Relaxed structures: P2/c NiWO4(120) on P-1 HfZrO4(001) [baddeleyite (001)]

1 cell of NiWO4(120) on 2 of HfZrO4(001), with [001] along [100]; the film is strained by +4.7% and −3.1% in the plane and +0.0% along its normal. The learned potential PET-MAD placed the film on the substrate, for up to three pairs of terminations. DFT then relaxed up to 6 Å on each side of the interface, with the rest of the substrate held and the rest of the film rigid, and the same atoms of each slab alone.

The strained slab of P2/c NiWO4(120) alone (16 Ni, 64 O and 16 W atoms), relaxed in r2SCAN+rVV10:
96
Lattice="5.1182 0 0 0.0249 10.3871 0 0 0 33.6" pbc="T T F"
O 5.039 8.449 6.92
O 1.309 1.327 7.123
Ni 0.166 10.231 7.548
O 4.242 5.697 7.887
W 4.308 7.439 8.209
O 2.954 3.268 8.315
O 2.681 8.108 8.389
O 3.659 0.641 8.505
W 2.097 1.79 8.655
Ni 4.602 4.152 9.091
O 0.976 10.344 9.41
O 0.453 2.383 9.51
O 1.206 5.05 9.584
O 0.179 7.697 9.691
Ni 1.93 8.675 10.106
W 4.544 0.75 10.432
O 2.951 1.731 10.621
O 2.784 7.011 10.844
O 3.792 9.557 10.791
O 3.644 4.448 10.873
W 2.019 5.367 11.097
Ni 4.543 7.825 11.559
O 0.281 1.116 11.968
O 1.113 3.81 12.02
O 0.389 6.122 12.007
O 1.226 8.863 11.969
Ni 2.05 2.107 12.474
W 4.607 4.563 12.888
O 2.997 5.484 13.095
O 2.841 0.353 13.227
O 3.796 2.97 13.187
O 3.66 8.225 13.319
W 2.048 9.179 13.529
Ni 4.582 1.183 13.934
O 1.234 2.253 14.344
O 1.134 7.6 14.407
O 0.42 9.868 14.402
O 0.298 4.828 14.467
Ni 2.068 5.9 14.877
W 4.625 8.291 15.282
O 3.012 9.242 15.491
O 2.856 4.111 15.622
O 3.81 6.728 15.582
O 3.65 1.596 15.714
W 2.038 2.55 15.924
Ni 4.596 4.941 16.329
O 1.249 6.011 16.739
O 1.124 0.971 16.802
O 0.41 3.239 16.797
O 0.313 8.585 16.862
Ni 2.083 9.657 17.272
W 4.615 1.661 17.677
O 3.002 2.613 17.886
O 3.8 0.099 17.977
O 2.871 7.869 18.017
O 3.665 5.354 18.109
W 2.053 6.308 18.319
Ni 4.611 8.699 18.724
O 1.264 9.768 19.134
O 1.139 4.729 19.197
O 0.425 6.997 19.193
O 0.303 1.956 19.257
Ni 2.073 3.028 19.667
W 4.63 5.419 20.072
O 3.016 6.37 20.281
O 2.861 1.239 20.412
O 3.815 3.856 20.372
O 3.68 9.111 20.504
W 2.068 10.065 20.715
Ni 4.587 2.087 21.192
O 0.456 0.411 21.605
O 0.304 5.729 21.642
O 1.159 8.493 21.603
O 1.272 3.097 21.692
Ni 2.128 6.806 22.031
W 4.659 9.215 22.501
O 3.047 10.161 22.714
O 3.907 7.591 22.76
O 2.869 5.035 22.875
O 3.678 2.475 23.071
W 2.087 3.471 23.228
Ni 4.722 5.915 23.589
O 1.395 6.925 23.972
O 0.303 9.551 24.03
O 1.075 1.841 24.199
O 0.603 4.251 24.254
Ni 2.067 0.059 24.502
W 4.555 2.425 25.039
O 3.035 3.597 25.18
O 3.943 6.581 25.299
O 3.711 0.946 25.384
W 2.306 7.204 25.491
O 2.325 8.937 25.825
Ni 1.469 4.309 26.148
O 0.174 2.927 26.581
O 1.573 6.14 26.732

The interface (16 Hf, 16 Ni, 128 O, 16 W and 16 Zr atoms), relaxed in r2SCAN+rVV10:
192
Lattice="5.1182 0 0 0.0249 10.3871 0 0 0 56" pbc="T T F"
O 3.239 4.133 7.349
O 3.251 9.326 7.349
O 0.469 1.612 7.67
O 0.481 6.806 7.67
Hf 2.005 2.866 8.273
Hf 2.018 8.06 8.273
Zr 4.379 0.219 8.478
Zr 4.391 5.413 8.478
O 0.769 4.178 9.014
O 0.782 9.371 9.014
O 2.803 1.336 9.409
O 2.816 6.529 9.409
O 3.156 3.843 9.932
O 3.169 9.036 9.932
O 5.11 0.973 10.449
O 5.123 6.166 10.449
Zr 1.675 5.004 10.842
Zr 1.688 10.198 10.842
Hf 3.931 2.415 11.225
Hf 3.944 7.608 11.225
O 0.477 3.546 11.589
O 0.489 8.74 11.589
O 2.356 1.329 12.176
O 2.368 6.522 12.176
O 2.816 3.974 12.493
O 2.829 9.168 12.493
O 4.668 1.769 13.164
O 4.68 6.963 13.164
Hf 1.277 2.839 13.441
Hf 1.289 8.033 13.441
Zr 3.487 0.25 13.869
Zr 3.499 5.444 13.869
O 0.108 4.355 14.144
O 0.121 9.549 14.144
O 1.907 1.379 14.856
O 1.92 6.573 14.856
O 2.418 3.871 15.072
O 2.43 9.064 15.072
O 4.216 0.894 15.784
O 4.229 6.088 15.784
Zr 0.838 4.999 16.06
Zr 0.851 10.193 16.06
Hf 3.048 2.41 16.488
Hf 3.06 7.604 16.488
O 4.775 3.48 16.765
O 4.788 8.674 16.765
O 1.483 1.296 17.468
O 1.496 6.489 17.468
O 1.979 3.943 17.684
O 1.992 9.136 17.684
O 3.805 1.758 18.388
O 3.818 6.952 18.388
Hf 0.415 2.828 18.665
Hf 0.427 8.021 18.665
Zr 2.624 0.239 19.093
Zr 2.637 5.433 19.093
O 4.364 4.344 19.368
O 4.377 9.538 19.368
O 1.045 1.368 20.08
O 1.057 6.561 20.08
O 1.555 3.859 20.296
O 1.568 9.053 20.296
O 3.354 0.883 21.008
O 3.366 6.077 21.008
Zr 5.094 4.988 21.284
Zr 5.106 10.182 21.284
Hf 2.185 2.399 21.712
Hf 2.198 7.593 21.712
O 3.913 3.469 21.989
O 3.925 8.663 21.989
O 0.629 1.273 22.692
O 0.646 6.473 22.665
O 1.113 3.921 22.929
O 1.12 9.121 23.006
O 2.95 1.719 23.618
O 2.983 6.935 23.568
Hf 4.658 2.808 23.903
Hf 4.661 8.026 23.939
Zr 1.777 5.446 24.264
Zr 1.761 0.245 24.391
O 3.522 4.348 24.557
O 3.516 9.511 24.702
O 0.302 6.601 25.237
O 0.242 1.406 25.306
O 0.722 3.921 25.611
O 0.71 9.082 25.829
O 2.664 6.221 26.097
O 2.589 0.984 26.268
Zr 4.209 4.987 26.516
Zr 4.191 10.195 26.666
Hf 1.426 2.498 26.915
Hf 1.528 7.504 26.978
O 3.128 3.531 27.234
O 3.072 8.785 27.427
O 0.098 6.227 27.776
O 0.158 1.126 27.961
O 0.715 3.402 28.652
O 2.268 6.608 28.923
Ni 0.803 5.228 29.298
W 5.026 1.997 29.827
O 3.485 2.785 30.112
O 4.7 0.314 30.261
O 3.809 8.298 30.345
O 4.368 5.627 30.448
W 2.911 6.848 30.616
Ni 0.301 9.154 31.114
O 1.726 5.02 31.245
O 0.936 2.396 31.27
O 1.244 7.407 31.406
O 2.015 10.081 31.446
Ni 2.664 3.296 31.851
W 0.225 5.714 32.316
O 3.753 6.733 32.537
O 3.533 1.671 32.671
O 4.561 4.146 32.654
O 4.419 9.461 32.794
W 2.777 0.046 32.968
Ni 0.194 2.437 33.335
O 1.142 0.766 33.841
O 1.984 3.477 33.781
O 1.069 6.11 33.846
O 1.874 8.825 33.864
Ni 2.825 7.123 34.337
W 0.261 9.547 34.719
O 3.739 0.094 34.928
O 4.562 7.967 35.019
O 3.608 5.35 35.059
O 4.402 2.835 35.151
W 2.79 3.789 35.361
Ni 0.23 6.18 35.766
O 1.875 2.211 36.239
O 1.162 4.479 36.235
O 2.001 7.25 36.176
O 1.065 9.825 36.299
Ni 2.81 0.51 36.709
W 0.249 2.901 37.114
O 3.753 3.852 37.323
O 4.552 1.338 37.414
O 4.417 6.593 37.546
O 3.623 9.108 37.454
W 2.805 7.547 37.757
Ni 0.245 9.938 38.161
O 1.99 0.621 38.571
O 1.89 5.968 38.634
O 1.177 8.236 38.63
O 1.055 3.195 38.694
Ni 2.825 4.267 39.105
W 0.264 6.659 39.51
O 3.768 7.61 39.718
O 3.612 2.479 39.849
O 4.567 5.096 39.809
O 4.431 10.351 39.941
W 2.795 0.918 40.152
Ni 0.235 3.309 40.556
O 1.167 1.607 41.025
O 2.005 4.379 40.966
O 1.905 9.726 41.029
O 1.07 6.953 41.089
Ni 2.839 8.025 41.5
W 0.254 0.029 41.905
O 3.758 0.981 42.113
O 3.627 6.237 42.244
O 4.582 8.854 42.204
O 4.421 3.721 42.336
W 2.809 4.676 42.547
Ni 0.235 7.085 43.024
O 1.9 3.103 43.435
O 1.223 5.408 43.438
O 1.046 0.339 43.474
O 2.038 8.094 43.525
Ni 2.87 1.416 43.863
W 0.282 3.825 44.333
O 3.788 4.771 44.546
O 4.649 2.202 44.592
O 3.635 10.032 44.707
O 4.444 7.473 44.903
W 2.854 8.468 45.06
Ni 0.345 0.525 45.422
O 2.136 1.536 45.804
O 1.045 4.161 45.862
O 1.841 6.838 46.032
O 1.37 9.248 46.086
Ni 2.833 5.056 46.334
W 0.203 7.422 46.871
O 3.801 8.595 47.012
O 4.685 1.191 47.131
O 4.477 5.943 47.216
W 3.047 1.814 47.323
O 3.066 3.547 47.658
Ni 2.236 9.306 47.98
O 0.941 7.925 48.413
O 2.315 0.75 48.565
